Relaxed surfaces of AlC3Si3N (P3m1)

Miller indices refer to the conventional cell with roughly a = 3.1 Å, c = 10.1 Å. A slab's termination, or an adsorbate's site, needn't be the most stable one. Unless it was free, the lattice is the bulk crystal's, which may come from another functional.

A (10-10) slab (4 Al, 12 C, 4 N and 12 Si atoms), relaxed in r2SCAN with the first 12 atoms held:
32
Lattice="3.0825 0 0 0 10.0747 0 0 0 23.7083" pbc="T T F"
C 0 1.967 10.519
Si 0 5.08 10.519
C 0 6.999 10.519
Al 0 10.072 10.519
Si 1.541 7.597 11.409
N 1.541 9.378 11.409
Si 0 2.564 12.299
C 0 4.485 12.299
C 1.541 1.967 13.189
Si 1.541 5.08 13.189
C 1.541 6.999 13.189
Al 1.541 10.072 13.189
C 0 4.435 7.102
Si 0 2.712 7.197
C 1.541 1.837 7.73
Si 1.541 5.201 7.728
C 1.541 7.064 7.889
Al 1.541 9.939 7.936
Si 0 7.558 8.678
N 0 9.375 8.771
Si 1.541 2.601 9.636
C 1.541 4.493 9.633
Si 0 7.633 14.029
N 0 9.377 14.113
C 1.541 4.445 14.943
Si 1.541 2.539 14.993
C 0 2.031 15.813
Si 0 4.899 15.79
Al 0 0.09 16.034
C 0 6.827 15.987
Si 1.541 7.68 16.47
N 1.541 9.303 16.664

A (11-20) slab (7 Al, 21 C, 7 N and 21 Si atoms), relaxed in r2SCAN:
56
Lattice="5.3391 0 0 0 10.0747 0 0 0 23.1675" pbc="T T F"
C 5.325 1.937 6.904
C 0.003 6.959 6.946
C 3.571 4.425 7.009
N 1.759 9.305 7.031
Al 0.153 0.087 7.067
Si 3.757 2.675 7.217
Si 5.151 5.193 7.173
Si 1.591 7.667 7.23
Si 0.865 2.542 8.421
Si 4.461 7.597 8.442
Al 2.713 10.058 8.45
C 2.641 1.944 8.483
C 0.89 4.461 8.477
Si 2.657 5.059 8.468
C 2.697 6.966 8.503
N 4.473 9.367 8.472
C 5.338 1.969 10.03
C 3.538 4.48 10.045
Si 5.32 5.081 10.05
C 5.336 7.002 10.035
N 1.807 9.373 10.04
Al 0.02 10.07 10.04
Si 3.554 2.558 10.053
Si 1.783 7.596 10.059
C 2.655 1.957 11.584
Si 0.875 2.555 11.584
C 0.883 4.48 11.584
Si 2.664 5.07 11.584
C 2.681 6.989 11.584
Si 4.461 7.595 11.584
N 4.467 9.376 11.584
Al 2.684 10.064 11.584
C 5.338 1.969 13.138
Si 3.554 2.558 13.114
C 3.538 4.48 13.123
Si 5.32 5.081 13.118
C 5.336 7.002 13.133
Si 1.783 7.596 13.108
N 1.807 9.373 13.128
Al 0.02 10.07 13.127
C 2.641 1.944 14.684
Si 0.865 2.542 14.747
C 0.89 4.461 14.691
Si 2.657 5.059 14.699
C 2.697 6.966 14.664
Si 4.461 7.597 14.725
N 4.473 9.367 14.696
Al 2.713 10.058 14.718
Si 1.591 7.667 15.937
Si 3.757 2.675 15.951
Si 5.151 5.193 15.994
Al 0.153 0.087 16.101
N 1.759 9.305 16.137
C 3.571 4.425 16.158
C 0.003 6.959 16.221
C 5.325 1.937 16.264

A (0001) slab (2 Al, 6 C, 2 N and 6 Si atoms), relaxed in r2SCAN with the first 8 atoms held:
16
Lattice="3.0825 0 0 -1.5413 2.6695 0 0 0 32.1006" pbc="T T F"
C 0 0 11.992
Si 0 1.78 12.59
N 0 1.78 14.372
Al 0 0 15.066
C 0 0 17.035
Si 1.541 0.89 17.632
C 1.541 0.89 19.554
Si 0 0 20.148
C 0 0 7.16
Si 1.541 0.89 7.511
C 1.541 0.89 9.514
Si 0 0 10.06
C 0 0 22.073
Si 0 1.78 22.662
N 0 1.78 24.455
Al 0 0 25.19

A (10-12) slab (5 Al, 15 C, 5 N and 15 Si atoms), relaxed in r2SCAN with the first 16 atoms held:
40
Lattice="3.0825 0 0 0 11.402 0 0 0 25.7162" pbc="T T F"
Si 0 1.989 10.779
Al 1.541 7.65 10.758
N 0 6.62 11.219
Si 0 10.334 11.173
C 0 3.684 11.678
C 1.541 9.389 11.68
C 0 0.63 12.073
Si 1.541 3.796 12.744
Si 1.541 0.739 13.138
Al 0 6.4 13.117
Si 1.541 9.084 13.532
N 1.541 5.37 13.578
C 1.541 2.434 14.036
C 0 8.139 14.039
C 1.541 10.782 14.432
Si 0 2.545 15.102
C 0 5.336 7.32
C 0 3.956 7.525
Si 1.541 6.085 8.029
Al 0 8.878 8.255
Si 1.541 3.387 8.413
N 1.541 7.77 8.69
Si 1.541 0.099 8.875
C 0 10.583 9.301
C 1.541 4.94 9.506
C 1.541 1.874 9.608
Si 0 5.048 10.466
Al 1.541 5.071 15.523
Si 0 10.914 15.467
N 0 4.078 15.94
Si 0 7.838 15.927
C 0 1.148 16.331
C 1.541 6.919 16.408
C 0 9.552 16.835
Si 1.541 1.263 17.392
Si 1.541 10.176 17.692
Si 1.541 6.165 18.104
Al 0 3.663 18.164
N 1.541 2.672 18.297
C 0 5.537 18.68

A (10-13) slab (5 Al, 15 C, 5 N and 15 Si atoms), relaxed in r2SCAN with the first 16 atoms held:
40
Lattice="3.0825 0 0 1.5413 12.87 0 0 0 23.5245" pbc="T T F"
Si 3.083 0.9 9.95
Si 3.083 3.977 10.123
Si 3.083 7.054 10.295
C 3.083 12.748 10.275
C 3.083 2.404 11.146
Al 1.541 9.546 11.139
C 3.083 5.479 11.317
N 3.083 8.449 11.404
Si 3.083 12.108 12.04
Si 1.541 2.316 12.212
Si 1.541 5.393 12.385
C 1.541 11.087 12.365
C 1.541 0.743 13.235
Al 3.083 7.885 13.229
C 1.541 3.818 13.406
N 1.541 6.787 13.494
Al 1.541 12.713 7.149
C 3.083 6.523 7.234
N 3.083 11.848 7.212
C 3.083 7.915 7.303
Si 1.541 2.536 7.999
Si 1.541 5.816 8.013
C 3.083 1.58 8.093
Si 1.541 8.545 8.142
Al 3.083 11.143 8.925
C 1.541 4.125 8.953
N 1.541 10.021 9.171
C 1.541 7.123 9.352
Si 1.541 10.445 14.14
Si 3.083 0.665 14.297
C 3.083 9.482 14.444
Si 3.083 3.844 14.511
C 1.541 11.94 15.324
C 3.083 2.208 15.509
N 3.083 5.168 15.533
Al 1.541 6.136 15.515
Si 3.083 8.535 16.036
Si 1.541 1.684 16.335
Si 3.083 12.195 16.331
C 1.541 7.841 16.492

A (10-13) slab (5 Al, 15 C, 5 N and 15 Si atoms), relaxed in r2SCAN with the first 16 atoms held:
40
Lattice="3.0825 0 0 1.5413 12.87 0 0 0 23.5245" pbc="T T F"
Si 3.083 0.9 9.95
Si 3.083 3.977 10.123
Si 3.083 7.054 10.295
C 3.083 12.748 10.275
C 3.083 2.404 11.146
Al 1.541 9.546 11.139
C 3.083 5.479 11.317
N 3.083 8.449 11.404
Si 3.083 12.108 12.04
Si 1.541 2.316 12.212
Si 1.541 5.393 12.385
C 1.541 11.087 12.365
C 1.541 0.743 13.235
Al 3.083 7.885 13.229
C 1.541 3.818 13.406
N 1.541 6.787 13.494
Al 1.541 12.709 7.146
C 3.083 6.522 7.231
N 3.083 11.847 7.211
C 3.083 7.913 7.3
Si 1.541 2.532 8.011
Si 1.541 5.817 8.011
C 3.083 1.582 8.081
Si 1.541 8.545 8.139
C 1.541 4.125 8.949
Al 3.083 11.142 8.926
N 1.541 10.019 9.168
C 1.541 7.123 9.35
Si 1.541 10.467 14.15
Si 3.083 0.614 14.275
C 3.083 9.487 14.434
Si 3.083 3.822 14.521
C 1.541 11.959 15.316
C 3.083 2.175 15.513
N 3.083 5.158 15.535
Al 1.541 6.128 15.501
Si 3.083 8.595 16.058
Si 1.541 1.517 16.27
C 1.541 7.853 16.468
Si 3.083 11.988 16.465
